Relaxed crystal structures

As (R-3m), relaxed in optB86b-vdW:
{"group": "R-3m", "cell": {"a": 3.797, "c": 10.532}, "sites": [["As", "6c", 0, 0, 0.2278]]}

SnGe2As3 (P-3m1), relaxed in optB86b-vdW:
{"group": "P-3m1", "cell": {"a": 3.899, "c": 9.598}, "sites": [["Sn", "1a", 0, 0, 0], ["As", "2d", "1/3", "2/3", 0.1835], ["Ge", "2d", "2/3", "1/3", 0.3405], ["As", "1b", 0, 0, 0.5]]}

HgAs (P-3m1), relaxed in optB86b-vdW:
{"group": "P-3m1", "cell": {"a": 3.554, "c": 10.07}, "sites": [["Hg", "2d", "1/3", "2/3", 0.1366], ["As", "2d", "1/3", "2/3", 0.5701]]}

MgTlAs (R-3m), relaxed in optB86b-vdW:
{"group": "R-3m", "cell": {"a": 4.438, "c": 28.265}, "sites": [["Mg", "6c", 0, 0, 0.2014], ["Tl", "6c", 0, 0, 0.3755], ["As", "6c", 0, 0, 0.105]]}

MgTlAs (P4/nmm), relaxed in optB86b-vdW:
{"group": "P4/nmm", "origin": 2, "cell": {"a": 4.593, "c": 7.171}, "sites": [["Mg", "2a", 0.75, 0.25, 0], ["As", "2c", 0.25, 0.25, 0.2036], ["Tl", "2c", 0.25, 0.25, 0.6398]]}

MgTlAs (P21/m), no spin, relaxed in optB86b-vdW:
{"group": "P2_1/m", "cell": {"a": 4.68, "b": 4.581, "c": 7.235, "beta": 102.71}, "sites": [["Mg", "2e", 0.756, 0.25, 0.0093], ["As", "2e", 0.3188, 0.25, 0.2006], ["Tl", "2e", 0.235, 0.25, 0.6137]]}

SbAs (R3m), relaxed in optB86b-vdW:
{"group": "R3m", "cell": {"a": 4.082, "c": 10.838}, "sites": [["Sb", "3a", 0, 0, 0], ["As", "3a", 0, 0, 0.4634]]}

SbAs (R3m), relaxed in LDA:
{"group": "R3m", "cell": {"a": 4.03, "c": 10.436}, "sites": [["Sb", "3a", 0, 0, 0], ["As", "3a", 0, 0, 0.468]]}

RbIrAs (P4/nmm), relaxed in optB86b-vdW:
{"group": "P4/nmm", "origin": 2, "cell": {"a": 4.052, "c": 10.864}, "sites": [["Rb", "2c", 0.25, 0.25, 0.3036], ["Ir", "2a", 0.75, 0.25, 0], ["As", "2c", 0.25, 0.25, 0.8709]]}
